Relaxed structures: Fm-3m NaI(100) on Pmn21 Cu2ZnSiS4(110)

6 cells of NaI(100) on 2 of Cu2ZnSiS4(110), with [001] along [001]; the film is strained by +1.2% and −4.4% in the plane and +1.0% along its normal. The learned potential PET-MAD placed the film on the substrate, for up to three pairs of terminations. DFT then relaxed up to 6 Å on each side of the interface, with the rest of the substrate held and the rest of the film rigid, and the same atoms of each slab alone.

The interface (32 Cu, 36 I, 36 Na, 64 S, 16 Si and 16 Zn atoms), relaxed in r2SCAN+rVV10:
200
Lattice="6.0986 0 0 0 19.3693 0 0 0 50.4" pbc="T T F"
S 3.768 2.814 6.772
S 3.768 12.498 6.772
S 0.771 5.22 7.28
S 0.771 14.905 7.28
Zn 5.893 3.181 7.452
Zn 5.893 12.866 7.452
Cu 2.88 4.635 7.701
Cu 2.88 14.319 7.701
S 3.729 9.221 7.86
S 3.729 18.906 7.86
S 0.944 1.41 8.271
Si 3.114 1.481 8.319
S 0.944 11.094 8.271
Si 3.114 11.166 8.319
Cu 5.805 9.257 8.531
Cu 5.805 18.942 8.531
Si 0.067 5.767 9.217
S 4.022 5.851 9.169
Si 0.067 15.452 9.217
S 4.022 15.536 9.169
S 0.847 7.716 9.619
Cu 3.129 7.932 9.603
S 0.847 17.4 9.619
Cu 3.129 17.617 9.603
Cu 6.082 2.218 10.203
Cu 6.082 11.903 10.203
S 3.796 2.167 10.276
S 3.796 11.852 10.276
S 0.742 4.353 10.69
Zn 3.09 4.367 10.708
S 0.742 14.038 10.69
Zn 3.09 14.052 10.708
Zn 0.041 8.439 11.693
S 3.818 8.405 11.706
Zn 0.041 18.124 11.693
S 3.818 18.09 11.706
Cu 3.031 0.831 11.99
S 0.771 0.943 12.03
Cu 3.031 10.516 11.99
S 0.771 10.628 12.03
Cu 6.08 5.018 12.738
Cu 6.08 14.702 12.738
S 3.82 5.072 12.844
S 3.82 14.757 12.844
S 0.954 7.02 13.244
Si 3.094 7.062 13.197
S 0.954 16.705 13.244
Si 3.094 16.747 13.197
S 4.003 1.596 13.909
S 4.003 11.28 13.909
Si 0.045 1.554 13.956
Si 0.045 11.238 13.956
S 0.771 3.543 14.309
S 0.771 13.228 14.309
Cu 3.031 3.598 14.415
Cu 3.031 13.283 14.415
S 3.82 7.673 15.123
S 3.82 17.357 15.123
Cu 6.08 7.785 15.163
Cu 6.08 17.469 15.163
S 0.752 0.226 15.471
Zn 3.087 0.194 15.507
S 0.752 9.911 15.471
Zn 3.087 9.879 15.507
Zn 0.037 4.214 16.446
Zn 0.037 13.899 16.446
S 3.802 4.182 16.483
S 3.802 13.866 16.483
Cu 3.031 6.308 16.79
S 0.771 6.42 16.831
Cu 3.031 15.993 16.79
S 0.771 16.105 16.831
Cu 6.08 0.81 17.538
Cu 6.08 10.495 17.538
S 3.82 0.864 17.644
S 3.82 10.549 17.644
S 0.954 2.812 18.045
Si 3.094 2.854 17.997
S 0.954 12.497 18.045
Si 3.094 12.539 17.997
S 4.003 7.072 18.709
S 4.003 16.757 18.709
Si 0.045 7.031 18.757
Si 0.045 16.715 18.757
S 0.771 9.02 19.11
S 0.771 18.705 19.11
Cu 3.031 9.075 19.216
Cu 3.031 18.759 19.216
S 3.798 3.43 19.944
S 3.841 13.135 19.93
Cu 6.055 3.575 19.951
Cu 0 13.236 19.975
Zn 3.093 5.636 20.245
S 0.77 5.684 20.245
Zn 3.077 15.326 20.254
S 0.751 15.376 20.259
Zn 6.046 19.361 21.234
S 3.701 0.012 21.307
Zn 0.118 9.674 21.275
S 3.875 9.688 21.27
S 0.663 2.202 21.634
S 0.848 11.886 21.623
Cu 2.934 2.165 21.699
Cu 3.122 11.834 21.705
Cu 0.098 6.229 22.344
S 3.924 6.308 22.336
Cu 6.062 15.929 22.316
S 3.804 16.04 22.365
Si 3.229 8.289 22.748
S 1.087 8.233 22.834
Si 2.969 17.988 22.759
S 0.825 17.962 22.864
Cu 2.76 4.746 23.375
Cu 2.898 14.375 23.52
Si 6.05 2.868 23.558
S 4.137 12.548 23.646
Si 0.217 12.569 23.56
S 3.884 2.867 23.665
S 0.665 4.806 24.021
S 0.743 14.555 23.961
Cu 0.076 9.342 24.469
Cu 5.818 18.833 24.646
S 4.039 8.768 24.669
S 3.61 18.483 24.718
Zn 2.831 1.265 24.961
Zn 3.296 10.911 25.002
S 0.539 1.521 25.071
S 0.998 11.272 25.082
Na 5.477 14.771 26.55
Na 1.787 5.112 26.755
I 1.468 8.198 27.374
I 5.842 17.834 27.389
I 4.87 4.907 27.481
Na 4.536 7.989 27.541
I 4.398 11.219 27.529
I 2.405 14.618 27.461
Na 2.76 17.68 27.514
I 2.834 1.507 27.702
Na 5.831 1.859 27.749
Na 1.373 11.591 27.839
Na 1.867 8.019 30.641
I 2.017 4.834 30.688
Na 5.066 4.886 30.674
I 4.922 8.122 30.75
I 5.243 14.506 30.678
Na 2.196 14.579 30.671
Na 5.384 17.697 30.713
I 5.372 1.591 30.826
I 1.884 11.283 30.834
Na 4.923 11.334 30.848
I 2.332 17.791 30.755
Na 2.319 1.655 30.887
I 2.103 1.62 33.989
Na 5.152 1.62 33.989
Na 2.103 4.848 33.989
I 5.152 4.848 33.989
I 2.103 8.076 33.989
Na 5.152 8.076 33.989
Na 2.103 11.305 33.989
I 5.152 11.305 33.989
I 2.103 14.533 33.989
Na 5.152 14.533 33.989
Na 2.103 17.761 33.989
I 5.152 17.761 33.989
Na 2.103 1.62 37.212
I 5.152 1.62 37.212
I 2.103 4.848 37.212
Na 5.152 4.848 37.212
Na 2.103 8.076 37.212
I 5.152 8.076 37.212
I 2.103 11.305 37.212
Na 5.152 11.305 37.212
Na 2.103 14.533 37.212
I 5.152 14.533 37.212
I 2.103 17.761 37.212
Na 5.152 17.761 37.212
I 2.108 1.622 40.387
I 5.157 4.85 40.387
I 2.108 8.078 40.387
I 5.157 11.307 40.387
I 2.108 14.535 40.387
I 5.157 17.763 40.387
Na 5.159 1.627 40.461
Na 2.11 4.856 40.461
Na 5.159 8.084 40.461
Na 2.11 11.312 40.461
Na 5.159 14.54 40.461
Na 2.11 17.768 40.461
Na 2.111 1.626 43.499
Na 5.161 4.854 43.499
Na 2.111 8.082 43.499
Na 5.161 11.311 43.499
Na 2.111 14.539 43.499
Na 5.161 17.767 43.499
I 5.161 1.624 43.701
I 2.112 4.852 43.701
I 5.161 8.08 43.701
I 2.112 11.309 43.701
I 5.161 14.537 43.701
I 2.112 17.765 43.701

The strained slab of Fm-3m NaI(100) alone (36 I and 36 Na atoms), relaxed in r2SCAN+rVV10:
72
Lattice="6.0986 0 0 0 19.3693 0 0 0 30.24" pbc="T T F"
I 2.104 1.619 7.023
I 5.154 4.847 7.037
I 2.104 8.075 7.025
I 5.154 11.3 7.021
I 2.106 14.534 7.034
I 5.154 17.761 7.032
Na 5.154 1.621 7.224
Na 2.105 4.844 7.217
Na 5.151 8.074 7.224
Na 2.1 11.311 7.227
Na 5.154 14.519 7.217
Na 2.105 17.762 7.224
Na 2.106 8.063 10.242
Na 5.152 17.751 10.249
Na 2.101 1.624 10.259
I 5.151 1.616 10.334
I 2.106 4.846 10.333
Na 5.155 4.847 10.258
I 5.155 8.078 10.334
I 2.107 11.301 10.333
Na 5.157 11.307 10.254
Na 2.102 14.536 10.257
I 5.151 14.527 10.329
I 2.102 17.762 10.334
I 2.1 1.616 13.507
Na 5.149 1.616 13.507
Na 2.1 4.844 13.507
I 5.149 4.844 13.507
I 2.1 8.073 13.507
Na 5.149 8.073 13.507
Na 2.1 11.301 13.507
I 5.149 11.301 13.507
I 2.1 14.529 13.507
Na 5.149 14.529 13.507
Na 2.1 17.757 13.507
I 5.149 17.757 13.507
Na 2.1 1.616 16.731
I 5.149 1.616 16.731
I 2.1 4.844 16.731
Na 5.149 4.844 16.731
Na 2.1 8.073 16.731
I 5.149 8.073 16.731
I 2.1 11.301 16.731
Na 5.149 11.301 16.731
Na 2.1 14.529 16.731
I 5.149 14.529 16.731
I 2.1 17.757 16.731
Na 5.149 17.757 16.731
I 2.105 1.618 19.905
I 5.154 4.846 19.905
I 2.105 8.075 19.905
I 5.154 11.303 19.905
I 2.105 14.531 19.905
I 5.154 17.759 19.905
Na 5.156 1.624 19.979
Na 2.107 4.852 19.979
Na 5.156 8.08 19.979
Na 2.107 11.308 19.979
Na 5.156 14.536 19.979
Na 2.107 17.765 19.979
Na 2.109 1.622 23.017
Na 5.158 4.85 23.017
Na 2.109 8.079 23.017
Na 5.158 11.307 23.017
Na 2.109 14.535 23.017
Na 5.158 17.763 23.017
I 5.158 1.62 23.219
I 2.109 4.848 23.219
I 5.158 8.077 23.219
I 2.109 11.305 23.219
I 5.158 14.533 23.219
I 2.109 17.761 23.219
